Relaxed point defects in BeZnGe2As4 (I-42m)

Each is one defect in a periodic cell, named by the atoms that it adds and removes. Nearby atoms may have rearranged, and its site needn't be the most stable one. Unless it was free, the lattice is the bulk crystal's, which may come from another functional.

One As vacancy (As23Be6Ge12Zn6, charge -3), loosely relaxed in r2SCAN:
47
Lattice="2.7682 -8.3047 -5.4937 2.7682 8.3047 -5.4937 8.3047 -2.7682 5.4937" pbc="T T T"
Ge 5.544 -2.765 -8.154
As 7.062 -1.376 -6.819
As 4.173 1.544 -6.832
As 4.194 -4.221 -6.614
Be 2.793 -2.8 -5.536
Be 8.23 -2.804 -5.51
Zn 5.558 0.024 -5.532
Be 2.82 2.796 -5.523
Zn 4.404 -6.704 -4.862
As 6.825 -4.246 -4.299
As 12.67 -3.978 -4.222
As 9.605 -1.475 -4.236
As 4.107 -1.443 -4.232
As 7.001 1.493 -4.214
As 4.1 4.111 -4.187
Ge 5.512 -8.121 -2.951
Ge 2.963 -5.563 -2.964
Ge 8.303 -5.49 -2.765
Ge 5.578 -2.78 -2.77
Ge 11.144 -2.713 -2.76
Ge 8.335 0.027 -2.761
Ge 2.836 0.018 -2.71
Ge 5.503 2.743 -2.677
As 9.77 -9.756 -1.316
As 6.875 -6.838 -1.272
As 4.224 -4.179 -1.278
As 9.824 -4.19 -1.304
As 1.323 -1.305 -1.295
As 6.892 -1.291 -1.287
As 9.788 1.359 -1.279
As 6.861 4.253 -1.27
As 4.11 1.395 -1.118
Be 0.093 0.088 -0.168
Be 5.554 -5.502 -0.051
Zn 8.318 -8.296 -0.013
Zn 2.809 -2.727 0.027
Zn 8.362 -2.746 0.005
Be 5.555 0.026 -0.041
Zn 8.366 2.852 0.031
As 6.858 -4.22 1.25
As 9.768 -6.84 1.265
As 4.272 -1.277 1.284
As 9.818 -1.287 1.295
As 6.888 1.355 1.274
Ge 8.344 -5.528 2.693
Ge 5.548 -2.741 2.702
Ge 8.351 0.047 2.775

One As vacancy (As23Be6Ge12Zn6, charge +1), loosely relaxed in r2SCAN:
47
Lattice="2.7682 -8.3047 -5.4937 2.7682 8.3047 -5.4937 8.3047 -2.7682 5.4937" pbc="T T T"
Ge 5.587 -2.762 -8.198
As 4.048 -4.081 -6.758
As 7.039 -1.39 -6.792
As 4.14 1.491 -6.791
Zn 5.68 -5.406 -5.63
Be 8.304 -2.769 -5.475
Zn 5.535 -0.012 -5.481
Be 2.79 2.784 -5.484
Be 8.312 2.784 -5.465
Zn 5.547 5.527 -5.457
Zn 11.049 -0.002 -5.442
As 6.991 -4.072 -4.157
As 12.569 -4.053 -4.161
As 4.087 -1.47 -4.219
As 9.605 -1.467 -4.195
As 7 1.447 -4.201
As 4.091 4.074 -4.197
Ge 5.414 -8.145 -2.859
Ge 2.921 -5.675 -2.849
Ge 2.775 -0.009 -2.775
Ge 11.071 2.728 -2.751
Ge 8.318 -5.553 -2.701
Ge 5.508 -2.769 -2.702
Ge 11.089 -2.74 -2.708
Ge 8.297 -0.004 -2.723
Ge 5.545 2.757 -2.733
Ge 8.269 5.54 -2.745
As 9.724 -9.713 -1.305
As 6.816 -6.855 -1.278
As 4.207 -4.264 -1.278
As 9.772 -4.213 -1.256
As 1.35 -1.359 -1.309
As 4.226 1.264 -1.259
As 9.769 1.309 -1.254
As 6.851 -1.326 -1.249
As 6.844 4.227 -1.25
Be 10.867 5.327 -0.253
Be 11.053 -5.546 0.03
Zn 8.305 -2.776 0.016
Be 5.544 -0.019 0.023
Zn 8.335 2.795 0.027
As 9.795 -6.892 1.259
As 6.851 -4.223 1.283
As 4.198 -1.28 1.267
As 9.784 -1.316 1.254
As 6.854 1.332 1.273
Ge 8.318 -0.002 2.713

One As vacancy (As23Be6Ge12Zn6, charge -1), loosely relaxed in r2SCAN:
47
Lattice="2.7682 -8.3047 -5.4937 2.7682 8.3047 -5.4937 8.3047 -2.7682 5.4937" pbc="T T T"
Ge 5.593 -2.766 -8.155
As 7.057 -1.383 -6.791
As 4.133 1.51 -6.786
As 4.04 -4.095 -6.716
Zn 5.655 -5.444 -5.582
Be 8.284 -2.754 -5.506
Zn 5.538 0.003 -5.511
Be 2.79 2.769 -5.508
As 4.097 -1.463 -4.217
As 9.626 -1.457 -4.206
As 6.996 1.454 -4.198
As 4.082 4.083 -4.184
As 6.993 -4.076 -4.148
As 12.586 -4.047 -4.135
Ge 5.387 -8.143 -3.029
Ge 2.909 -5.713 -3.013
Ge 2.776 -0.012 -2.762
Ge 8.287 -5.564 -2.678
Ge 5.493 -2.794 -2.684
Ge 11.089 -2.722 -2.695
Ge 8.316 -0.002 -2.734
Ge 5.544 2.765 -2.72
Ge 8.301 5.522 -2.75
As 9.734 -9.726 -1.265
As 6.783 -6.897 -1.303
As 4.153 -4.29 -1.305
As 9.775 -4.213 -1.26
As 1.354 -1.351 -1.278
As 6.865 -1.325 -1.262
As 4.23 1.257 -1.238
As 9.764 1.33 -1.242
As 6.853 4.225 -1.23
Be 10.915 5.363 -0.21
Zn 8.283 -8.238 0.021
Be 5.525 -5.534 -0.031
Be 11.033 -5.53 0.031
Zn 2.838 -2.786 0.04
Zn 8.303 -2.787 0.02
Be 5.569 -0.045 0.023
Zn 8.339 2.802 0.048
As 9.752 -6.83 1.302
As 6.83 -4.24 1.282
As 4.267 -1.322 1.306
As 9.775 -1.31 1.272
As 6.853 1.331 1.298
Ge 8.295 -5.545 2.729
Ge 8.311 -0.011 2.74

One As vacancy (As23Be6Ge12Zn6, charge -2, atomic moments summing to 0.5 μB), loosely relaxed in r2SCAN:
47
Lattice="2.7682 -8.3047 -5.4937 2.7682 8.3047 -5.4937 8.3047 -2.7682 5.4937" pbc="T T T"
Ge 5.551 -2.794 -8.14
As 4.188 1.557 -6.862
As 7.077 -1.384 -6.835
As 4.176 -4.237 -6.607
Be 2.798 -2.788 -5.554
Zn 5.57 0.03 -5.564
Be 8.232 -2.807 -5.503
Be 2.826 2.791 -5.534
Zn 4.48 -6.629 -4.705
As 6.824 -4.245 -4.307
As 9.612 -1.464 -4.253
As 4.117 -1.441 -4.26
As 12.665 -3.996 -4.196
As 6.983 1.487 -4.203
As 4.099 4.097 -4.178
Ge 5.549 -8.174 -2.962
Ge 2.925 -5.515 -2.987
Ge 8.298 -5.479 -2.777
Ge 5.586 -2.775 -2.787
Ge 11.13 -2.704 -2.762
Ge 8.336 0.023 -2.766
Ge 2.849 0.027 -2.737
Ge 5.488 2.735 -2.661
As 9.787 -9.735 -1.295
As 6.859 -6.835 -1.303
As 4.21 -4.185 -1.311
As 9.822 -4.192 -1.307
As 1.357 -1.301 -1.301
As 6.878 -1.281 -1.291
As 9.786 1.355 -1.27
As 6.855 4.235 -1.249
As 4.075 1.378 -1.106
Be 5.531 -5.507 -0.051
Be 0.083 0.058 -0.135
Zn 8.312 -8.271 -0.021
Zn 2.814 -2.738 0.035
Zn 8.35 -2.744 -0.016
Be 5.542 0.026 -0.046
Zn 8.365 2.839 0.037
As 9.758 -6.798 1.255
As 6.857 -4.215 1.253
As 4.299 -1.302 1.286
As 9.809 -1.29 1.27
As 6.878 1.348 1.272
Ge 8.325 -5.515 2.714
Ge 5.553 -2.765 2.735
Ge 8.358 0.052 2.765

One Be vacancy (As24Be5Ge12Zn6, charge -2), loosely relaxed in r2SCAN:
47
Lattice="2.7682 -8.3047 -5.4937 2.7682 8.3047 -5.4937 8.3047 -2.7682 5.4937" pbc="T T T"
Ge 5.492 -2.768 -8.255
As 4.082 -4.115 -6.751
As 6.997 -1.461 -6.782
As 4.078 1.457 -6.777
Be 8.298 -2.773 -5.507
Zn 5.545 0.003 -5.513
Zn 5.491 -5.599 -5.418
As 3.969 -7.115 -4.283
As 12.643 -3.987 -4.266
As 6.992 -4.097 -4.216
As 4.083 -1.464 -4.233
As 9.627 -1.467 -4.22
As 6.999 1.457 -4.219
As 4.078 4.091 -4.221
Ge 5.515 -8.273 -2.791
Ge 2.816 -5.567 -2.786
Ge 5.54 -2.769 -2.752
Ge 11.103 -2.816 -2.776
Ge 8.312 -5.545 -2.733
Ge 2.756 -0.044 -2.72
Ge 8.332 0.008 -2.749
Ge 5.535 2.779 -2.745
As 6.846 -6.858 -1.261
As 4.217 -4.209 -1.265
As 9.76 -4.219 -1.256
As 6.86 -1.306 -1.273
As 4.216 1.323 -1.271
As 9.772 1.332 -1.26
As 6.863 4.228 -1.267
As 9.851 -9.858 -1.215
As 1.21 -1.21 -1.219
Zn 8.346 -8.35 -0.068
Zn 2.718 -2.716 -0.067
Be 11.071 -5.562 -0.014
Be 5.541 -5.524 -0.008
Zn 8.303 -2.767 0.026
Be 5.534 0.01 -0.017
Be 11.073 -0.009 -0.006
Zn 8.36 2.825 0.055
As 9.764 -6.872 1.27
As 6.842 -4.229 1.297
As 4.218 -1.311 1.259
As 9.769 -1.311 1.296
As 6.859 1.326 1.266
Ge 8.358 -5.522 2.765
Ge 5.556 -2.716 2.766
Ge 8.259 -0.026 2.777

One Be vacancy (As24Be5Ge12Zn6, charge -1, atomic moments summing to 0.6 μB), loosely relaxed in r2SCAN:
47
Lattice="2.7682 -8.3047 -5.4937 2.7682 8.3047 -5.4937 8.3047 -2.7682 5.4937" pbc="T T T"
Ge 5.49 -2.768 -8.25
As 6.991 -1.464 -6.78
As 4.084 1.453 -6.781
As 4.088 -4.114 -6.745
Be 8.294 -2.778 -5.504
Zn 11.122 -0.064 -5.495
Zn 5.54 0.001 -5.503
Be 8.297 2.769 -5.494
Zn 5.496 -5.59 -5.402
As 3.981 -7.104 -4.275
As 12.641 -3.984 -4.257
As 6.994 -4.095 -4.215
As 4.081 -1.466 -4.232
As 9.62 -1.485 -4.217
As 6.997 1.452 -4.218
As 4.065 4.09 -4.223
Ge 5.511 -8.275 -2.775
Ge 2.816 -5.569 -2.775
Ge 5.542 -2.763 -2.753
Ge 11.1 -2.816 -2.768
Ge 8.334 0.009 -2.75
Ge 8.313 -5.543 -2.73
Ge 2.762 -0.014 -2.742
Ge 5.538 2.779 -2.748
As 9.878 -9.884 -1.257
As 6.864 -6.875 -1.26
As 4.205 -4.191 -1.268
As 9.763 -4.225 -1.258
As 6.859 -1.3 -1.28
As 1.181 -1.178 -1.255
As 4.213 1.336 -1.272
As 9.764 1.338 -1.266
As 6.86 4.214 -1.261
Be 11.071 -5.56 -0.009
Zn 8.302 -2.767 0.004
Zn 2.71 -2.701 -0.005
Be 5.537 0.016 -0.015
Be 11.079 -0.003 -0.021
Zn 8.363 2.819 0.078
As 9.781 -6.869 1.275
As 6.84 -4.233 1.264
As 4.226 -1.291 1.266
As 9.773 -1.309 1.259
As 6.854 1.324 1.27
Ge 8.323 -5.528 2.742
Ge 5.546 -2.761 2.75
Ge 8.297 -0.021 2.754

One Zn vacancy (As24Be6Ge12Zn5, charge -2), loosely relaxed in r2SCAN:
47
Lattice="2.7682 -8.3047 -5.4937 2.7682 8.3047 -5.4937 8.3047 -2.7682 5.4937" pbc="T T T"
Ge 5.595 -2.729 -8.185
Ge 8.273 -0.043 -8.188
Ge 5.504 2.734 -8.183
As 4.089 -4.069 -6.756
As 6.871 -1.314 -6.622
As 4.211 1.34 -6.628
Zn 5.541 -5.545 -5.485
Be 2.806 -2.732 -5.473
Be 8.27 -2.737 -5.546
Zn 11.071 0.011 -5.482
Be 8.257 2.728 -5.481
Zn 5.535 5.524 -5.494
As 4.213 -1.331 -4.362
As 6.855 1.318 -4.368
As 4.082 -6.995 -4.194
As 7.005 -4.073 -4.22
As 12.542 -4.08 -4.195
As 9.621 -1.47 -4.212
As 4.058 4.08 -4.215
Ge 5.492 -2.738 -2.808
Ge 2.817 -0.046 -2.81
Ge 8.266 0.032 -2.818
Ge 5.571 2.729 -2.824
Ge 8.314 -5.533 -2.745
Ge 11.119 -2.72 -2.696
As 9.77 -9.748 -1.27
As 6.844 -6.843 -1.27
As 4.234 -4.217 -1.284
As 9.773 -4.216 -1.263
As 1.324 -1.304 -1.283
As 6.844 -1.321 -1.297
As 4.219 1.322 -1.299
As 9.754 1.306 -1.289
As 6.832 4.221 -1.288
Be 11.094 -0.032 -0.054
Zn 8.288 -2.771 0
Be 0.008 0 -0.001
Be 5.527 -0.004 -0.038
Zn 8.319 2.787 -0.007
As 9.79 -6.844 1.285
As 6.824 -4.246 1.277
As 4.221 -1.306 1.278
As 9.766 -1.316 1.272
As 6.845 1.31 1.258
Ge 8.313 -5.541 2.746
Ge 5.535 -2.764 2.746
Ge 8.318 0.014 2.739

One Ge vacancy (As24Be6Ge11Zn6, charge -4), loosely relaxed in r2SCAN:
47
Lattice="2.7682 -8.3047 -5.4937 2.7682 8.3047 -5.4937 8.3047 -2.7682 5.4937" pbc="T T T"
Ge 5.531 -2.783 -8.231
As 4.141 1.568 -6.868
As 6.982 -1.434 -6.772
As 4.068 -4.08 -6.723
Zn 5.441 0.047 -5.557
Be 2.855 -8.291 -5.468
Be 8.283 -2.755 -5.498
Zn 5.461 -5.618 -5.395
As 7.003 1.449 -4.26
As 4.07 4.083 -4.252
As 6.975 -4.073 -4.203
As 12.533 -4.065 -4.206
As 4.102 -1.471 -4.207
As 9.634 -1.441 -4.233
As 3.957 -6.934 -4.073
Ge 5.483 -8.272 -2.848
Ge 8.328 0.022 -2.761
Ge 5.541 2.763 -2.781
Ge 8.273 -5.542 -2.728
Ge 5.48 -2.841 -2.65
Ge 11.113 -2.697 -2.677
Ge 2.787 -0.018 -2.74
As 4.135 -4.382 -1.421
As 6.814 -6.878 -1.282
As 9.759 -4.218 -1.296
As 1.327 -1.332 -1.268
As 6.869 -1.299 -1.29
As 4.221 1.344 -1.262
As 9.791 1.35 -1.295
As 6.84 4.233 -1.276
As 9.749 -9.765 -1.211
Be 5.51 -5.481 -0.055
Zn 2.874 -2.844 -0.087
Be 11.078 -0.05 -0.052
Be 10.996 -5.541 0.027
Zn 8.306 -2.77 0.001
Be 5.54 -0.008 -0.016
Zn 8.316 2.773 -0.001
Zn 8.351 -8.185 0.054
As 6.839 -4.227 1.281
As 4.232 -1.337 1.268
As 9.771 -1.306 1.29
As 6.845 1.307 1.293
As 9.874 -6.912 1.379
Ge 8.392 -5.561 2.642
Ge 5.561 -2.753 2.744
Ge 8.297 -0.017 2.785

One Ge vacancy (As24Be6Ge11Zn6, charge -2), loosely relaxed in r2SCAN:
47
Lattice="2.7682 -8.3047 -5.4937 2.7682 8.3047 -5.4937 8.3047 -2.7682 5.4937" pbc="T T T"
Ge 5.547 -2.772 -8.258
As 4.176 1.625 -6.984
As 4.096 -4.073 -6.75
As 6.96 -1.424 -6.765
Zn 5.435 0.102 -5.557
Be 2.76 -2.763 -5.46
Be 8.276 -2.754 -5.489
Be 2.805 2.689 -5.529
Zn 5.501 -5.574 -5.417
Zn 11.068 0.032 -5.448
As 4.086 4.067 -4.254
As 4.018 -6.969 -4.172
As 6.988 -4.067 -4.201
As 12.522 -4.08 -4.217
As 9.608 -1.463 -4.217
As 4.106 -1.43 -4.214
As 7 1.465 -4.243
Ge 5.477 -8.279 -2.795
Ge 8.315 0.01 -2.752
Ge 5.528 2.762 -2.76
Ge 8.286 -5.532 -2.718
Ge 5.502 -2.807 -2.668
Ge 11.125 -2.716 -2.676
Ge 2.778 -0.011 -2.725
Ge 8.313 5.539 -2.728
As 4.134 -4.399 -1.531
As 6.796 -6.842 -1.262
As 9.752 -4.215 -1.262
As 6.862 -1.294 -1.27
As 9.783 1.318 -1.276
As 6.832 4.227 -1.268
As 9.756 -9.772 -1.238
As 1.36 -1.345 -1.237
As 4.225 1.325 -1.249
Zn 2.905 -2.89 -0.069
Be 5.493 -5.465 0.001
Zn 8.303 -2.764 0.024
Be 0.047 -0.008 0.025
Be 5.53 -0.011 0.021
Zn 8.301 2.76 0.008
As 9.774 -6.851 1.262
As 6.846 -4.221 1.286
As 4.22 -1.349 1.276
As 9.773 -1.312 1.292
As 6.84 1.309 1.302
Ge 8.367 -5.563 2.724
Ge 8.307 -0.006 2.776

One Ge vacancy (As24Be6Ge11Zn6, charge -3, atomic moments summing to 0.6 μB), loosely relaxed in r2SCAN:
47
Lattice="2.7682 -8.3047 -5.4937 2.7682 8.3047 -5.4937 8.3047 -2.7682 5.4937" pbc="T T T"
Ge 5.543 -2.774 -8.246
As 4.15 1.601 -6.922
As 6.975 -1.427 -6.768
As 4.093 -4.081 -6.738
Zn 5.447 0.082 -5.567
Be 8.281 -2.756 -5.497
Zn 5.488 -5.6 -5.401
As 7.002 1.462 -4.254
As 6.984 -4.068 -4.2
As 12.522 -4.073 -4.208
As 9.62 -1.462 -4.215
As 4.113 -1.439 -4.211
As 4.073 4.073 -4.249
As 3.991 -6.953 -4.123
Ge 5.486 -8.274 -2.818
Ge 8.32 0.018 -2.76
Ge 5.536 2.764 -2.77
Ge 8.281 -5.538 -2.723
Ge 5.494 -2.822 -2.66
Ge 11.121 -2.712 -2.666
Ge 2.783 -0.014 -2.731
As 4.128 -4.378 -1.475
As 6.816 -6.864 -1.265
As 9.754 -4.226 -1.269
As 6.866 -1.295 -1.282
As 4.224 1.335 -1.257
As 9.775 1.332 -1.277
As 6.838 4.235 -1.276
As 9.763 -9.778 -1.235
As 1.342 -1.333 -1.246
Zn 2.879 -2.865 -0.074
Zn 8.327 -8.261 0.043
Be 5.501 -5.475 -0.041
Be 11.054 -5.533 0.027
Zn 8.306 -2.766 0.007
Be 11.087 -0.066 -0.043
Be 0.067 0 0.028
Be 5.533 -0.012 -0.002
Zn 8.301 2.769 0.006
As 9.794 -6.859 1.302
As 6.845 -4.229 1.27
As 4.224 -1.344 1.273
As 9.769 -1.311 1.293
As 6.838 1.307 1.297
Ge 8.362 -5.554 2.708
Ge 5.558 -2.763 2.746
Ge 8.303 -0.008 2.776

One Ge vacancy (As24Be6Ge11Zn6, charge -1, atomic moments summing to 0.6 μB), loosely relaxed in r2SCAN:
47
Lattice="2.7682 -8.3047 -5.4937 2.7682 8.3047 -5.4937 8.3047 -2.7682 5.4937" pbc="T T T"
Be 5.56 0.009 -10.927
Ge 5.546 -2.781 -8.254
Ge 8.276 -0.005 -8.256
As 4.198 1.618 -7.049
As 6.968 -1.447 -6.759
As 4.097 -4.085 -6.746
Zn 5.448 0.096 -5.586
Be 2.824 2.704 -5.562
Be 8.282 -2.768 -5.476
Zn 5.495 -5.572 -5.399
Be 2.775 -2.782 -5.432
Zn 11.092 0.026 -5.422
As 6.971 1.474 -4.25
As 4.09 4.066 -4.261
As 6.992 -4.076 -4.193
As 12.516 -4.094 -4.209
As 9.61 -1.47 -4.215
As 4.11 -1.416 -4.231
As 4.03 -6.978 -4.106
Ge 8.312 0.018 -2.767
Ge 5.516 2.77 -2.752
Ge 8.294 -5.542 -2.714
Ge 5.519 -2.788 -2.682
Ge 11.111 -2.743 -2.677
Ge 2.781 -0.002 -2.739
Ge 8.3 5.541 -2.721
As 4.123 -4.381 -1.569
As 6.865 -1.284 -1.275
As 9.774 1.32 -1.286
As 6.833 4.223 -1.263
As 9.766 -9.761 -1.248
As 6.816 -6.846 -1.248
As 9.748 -4.237 -1.236
As 1.348 -1.322 -1.247
As 4.213 1.322 -1.244
Zn 2.88 -2.876 -0.084
Be 5.483 -5.475 -0.015
Zn 8.303 -2.76 0.017
Be 5.528 -0.004 0.022
Zn 8.299 2.755 0.01
As 9.774 -6.85 1.332
As 6.823 -4.2 1.262
As 4.222 -1.353 1.258
As 9.786 -1.309 1.264
As 6.842 1.305 1.299
Ge 8.328 -5.526 2.731
Ge 8.319 -0.005 2.76

One interstitial As atom (As25Be6Ge12Zn6, charge +1), loosely relaxed in r2SCAN:
49
Lattice="2.7682 -8.3047 -5.4937 2.7682 8.3047 -5.4937 8.3047 -2.7682 5.4937" pbc="T T T"
Ge 5.623 -2.834 -8.194
Ge 8.381 -0.013 -8.13
Ge 5.407 2.861 -8.061
As 3.985 -4.109 -6.683
As 7.035 -1.484 -6.699
As 4.027 1.419 -6.646
As 4.105 -6.551 -5.985
Zn 6.13 -5.274 -5.69
Be 8.362 -2.783 -5.471
Zn 5.552 -0.038 -5.461
Zn 5.476 5.566 -5.471
Be 2.761 -2.772 -5.359
Zn 11.082 -0.005 -5.431
As 7.106 1.39 -4.29
As 9.664 -1.494 -4.179
As 4.072 -1.435 -4.153
As 4.11 4.028 -4.221
As 12.479 -4.196 -4.146
As 7.093 -3.974 -4.049
As 3.739 -7.213 -3.804
Ge 5.689 2.734 -2.868
Ge 8.187 5.549 -2.802
Ge 8.354 -5.552 -2.694
Ge 11.086 -2.806 -2.693
Ge 5.503 -2.732 -2.669
Ge 2.751 0.045 -2.681
Ge 8.334 -0.046 -2.73
Ge 10.994 2.783 -2.732
As 4.439 1.305 -1.38
As 9.601 -9.798 -1.304
As 1.254 -1.316 -1.252
As 9.753 1.294 -1.251
As 6.846 4.204 -1.308
As 6.917 -6.824 -1.211
As 9.806 -4.257 -1.203
As 4.217 -4.194 -1.189
As 6.877 -1.333 -1.216
Be 5.573 -5.536 -0.018
Zn 8.329 -2.8 0.044
Be 5.556 -0.028 0.002
Be 11.027 -0.012 0.046
Zn 8.279 2.747 -0.038
Be 10.867 5.431 -0.034
As 4.163 -1.266 1.23
As 6.801 1.336 1.241
As 9.716 -6.83 1.345
As 6.802 -4.203 1.286
As 9.731 -1.296 1.328
Ge 8.178 -0.014 2.725

One interstitial As atom (As25Be6Ge12Zn6, charge +3), loosely relaxed in r2SCAN:
49
Lattice="2.7682 -8.3047 -5.4937 2.7682 8.3047 -5.4937 8.3047 -2.7682 5.4937" pbc="T T T"
Ge 5.591 -2.777 -8.228
Ge 8.405 -0.064 -8.139
Ge 5.457 2.869 -8.115
As 4.011 -4.085 -6.791
As 7.007 -1.461 -6.721
As 4.069 1.43 -6.703
Be 8.337 -2.751 -5.493
Zn 5.573 0.01 -5.481
Be 8.261 2.757 -5.45
Be 2.751 -2.81 -5.405
Be 13.777 -2.807 -5.447
Zn 11.031 0.009 -5.403
Zn 5.527 5.532 -5.42
Zn 5.686 -5.416 -5.092
As 4.178 -1.55 -4.268
As 12.503 -4.112 -4.166
As 9.608 -1.473 -4.165
As 6.985 1.436 -4.171
As 4.067 4.062 -4.208
As 4.004 -7.047 -3.994
As 7.125 -3.966 -4.038
Ge 2.824 -0.155 -2.856
Ge 11.074 -2.768 -2.706
Ge 8.303 0 -2.708
Ge 10.999 2.746 -2.729
Ge 5.537 2.794 -2.742
Ge 8.282 5.486 -2.741
Ge 8.346 -5.532 -2.632
Ge 5.55 -2.738 -2.648
As 9.68 -9.721 -1.271
As 1.321 -1.369 -1.279
As 4.23 1.23 -1.31
As 6.847 -6.83 -1.198
As 4.225 -4.195 -1.205
As 9.816 -4.226 -1.195
As 6.845 -1.266 -1.202
As 9.742 1.3 -1.228
As 6.837 4.224 -1.243
As 1.533 1.531 -1.046
Zn 8.283 -2.791 0.039
Be 11.06 -0.003 0.014
Zn 8.313 2.79 -0.017
Be 5.512 -0.011 0.084
As 6.768 1.408 1.233
As 9.725 -6.84 1.327
As 6.821 -4.244 1.288
As 4.236 -1.332 1.306
As 9.765 -1.34 1.282
Ge 8.167 0.041 2.638

One interstitial As atom (As25Be6Ge12Zn6, charge -1), loosely relaxed in r2SCAN:
49
Lattice="2.7682 -8.3047 -5.4937 2.7682 8.3047 -5.4937 8.3047 -2.7682 5.4937" pbc="T T T"
Ge 5.53 -2.729 -8.244
As 6.991 -1.396 -6.778
As 4.14 1.559 -6.818
As 4.072 -3.956 -6.69
Zn 5.549 -5.48 -5.526
Be 8.296 -2.724 -5.521
Zn 5.536 0.052 -5.491
Zn 11.005 0.073 -5.459
Be 2.771 2.773 -5.481
Zn 5.506 5.515 -5.491
As 4.12 -6.967 -4.295
As 6.98 -4.028 -4.238
As 12.527 -4.033 -4.215
As 4.177 -1.501 -4.199
As 9.584 -1.405 -4.213
As 6.998 1.497 -4.203
As 4.053 4.067 -4.187
Ge 2.797 -5.497 -2.859
Ge 5.536 -8.267 -2.777
Ge 8.221 -5.431 -2.755
Ge 5.568 -2.775 -2.772
Ge 11.074 -2.706 -2.751
Ge 8.291 0.036 -2.724
Ge 5.543 2.787 -2.732
Ge 2.973 -0.123 -2.566
As 6.803 -6.793 -1.277
As 4.207 -4.2 -1.314
As 9.694 -4.15 -1.3
As 6.805 -1.308 -1.293
As 9.802 1.381 -1.279
As 6.853 4.258 -1.262
As 9.689 -9.722 -1.189
As 1.283 -1.315 -1.249
As 4.3 1.361 -1.185
Be 11.069 -11.041 -0.019
Be 5.487 -5.495 -0.023
Be 11.056 -5.405 -0.013
Zn 8.227 -2.74 0.028
Be 5.56 0.012 0.039
Zn 8.291 2.796 0.035
As 10.569 -2.136 0.864
As 8.857 -0.431 0.882
As 9.786 -6.771 1.194
As 6.812 -4.175 1.257
As 4.22 -1.301 1.261
As 6.711 1.456 1.327
Ge 8.312 -5.494 2.672
Ge 5.532 -2.727 2.75
Ge 8.097 0.244 2.95

One interstitial As atom (As25Be6Ge12Zn6, charge -3), loosely relaxed in r2SCAN:
49
Lattice="2.7682 -8.3047 -5.4937 2.7682 8.3047 -5.4937 8.3047 -2.7682 5.4937" pbc="T T T"
Ge 5.542 -2.785 -8.155
As 4.146 1.497 -6.755
As 7.063 -1.424 -6.742
As 4.263 -4.018 -6.518
Be 8.343 -2.739 -5.472
Zn 5.584 0.008 -5.472
Be 2.793 2.746 -5.475
Be 8.279 2.791 -5.48
Zn 5.506 5.556 -5.453
Zn 5.714 -5.549 -5.423
Be 2.905 -2.685 -5.421
As 4.155 -6.955 -4.227
As 12.648 -3.961 -4.194
As 6.976 -3.949 -4.153
As 9.696 -1.419 -4.227
As 6.998 1.496 -4.182
As 4.078 4.068 -4.165
As 4.065 -1.341 -4.133
As 11.235 -6.743 -3.114
Ge 2.815 -5.508 -2.765
Ge 5.514 -2.683 -2.752
Ge 8.33 0 -2.755
Ge 5.563 -8.276 -2.719
Ge 8.229 -5.427 -2.708
Ge 11.127 -2.735 -2.739
Ge 2.727 0.055 -2.726
Ge 5.501 2.731 -2.679
Ge 8.239 5.484 -2.699
As 9.753 -9.786 -1.348
As 9.874 -4.277 -1.297
As 4.226 -4.173 -1.252
As 1.293 -1.313 -1.28
As 6.912 -1.335 -1.261
As 9.796 1.307 -1.255
As 6.828 -6.829 -1.214
As 4.249 1.206 -1.203
As 6.841 4.182 -1.223
Zn 8.39 -8.288 -0.053
Zn 8.376 -2.89 -0.105
Be 0.039 0.073 -0.047
Zn 8.464 2.826 0.035
Be 5.68 -0.106 0.139
As 6.281 1.9 0.821
As 9.875 -1.49 1.145
As 9.842 -6.805 1.233
As 6.846 -4.212 1.267
As 4.222 -1.301 1.308
Ge 7.633 -0.57 1.872
Ge 8.313 -5.556 2.711

One interstitial As atom (As25Be6Ge12Zn6, charge +2, atomic moments summing to 0.6 μB), relaxed in r2SCAN:
49
Lattice="2.7682 -8.3047 -5.4937 2.7682 8.3047 -5.4937 8.3047 -2.7682 5.4937" pbc="T T T"
Ge 5.619 -2.799 -8.219
Ge 8.385 -0.043 -8.146
Ge 5.419 2.868 -8.093
As 4.025 -4.084 -6.731
As 7.022 -1.47 -6.702
As 4.044 1.428 -6.671
As 4.178 -6.679 -6.131
Zn 6.074 -5.246 -5.601
Be 8.359 -2.758 -5.471
Zn 5.554 -0.015 -5.464
Be 8.304 2.765 -5.49
Zn 5.498 5.549 -5.451
Be 2.775 -2.783 -5.38
Zn 11.053 0.009 -5.431
As 4.105 -1.466 -4.186
As 9.648 -1.472 -4.174
As 7.058 1.411 -4.24
As 4.09 4.039 -4.216
As 12.459 -4.178 -4.144
As 7.12 -3.949 -4.024
As 3.783 -7.197 -3.867
Ge 5.632 2.762 -2.814
Ge 8.228 5.513 -2.78
Ge 8.351 -5.542 -2.661
Ge 11.071 -2.784 -2.692
Ge 5.513 -2.728 -2.657
Ge 2.762 -0.022 -2.737
Ge 8.322 -0.027 -2.721
Ge 10.994 2.759 -2.739
As 9.627 -9.767 -1.285
As 1.271 -1.35 -1.261
As 4.367 1.276 -1.346
As 6.842 4.216 -1.274
As 6.871 -6.826 -1.218
As 4.216 -4.197 -1.204
As 9.812 -4.246 -1.192
As 6.864 -1.304 -1.211
As 9.747 1.295 -1.244
Zn 8.31 -2.792 0.038
Be 5.549 -0.015 0.044
Be 11.034 -0.014 0.035
Zn 8.276 2.746 -0.03
Be 10.883 5.412 -0.012
As 9.723 -6.83 1.32
As 6.814 -4.22 1.279
As 4.2 -1.297 1.258
As 9.743 -1.316 1.313
As 6.795 1.352 1.269
Ge 8.199 -0.005 2.709
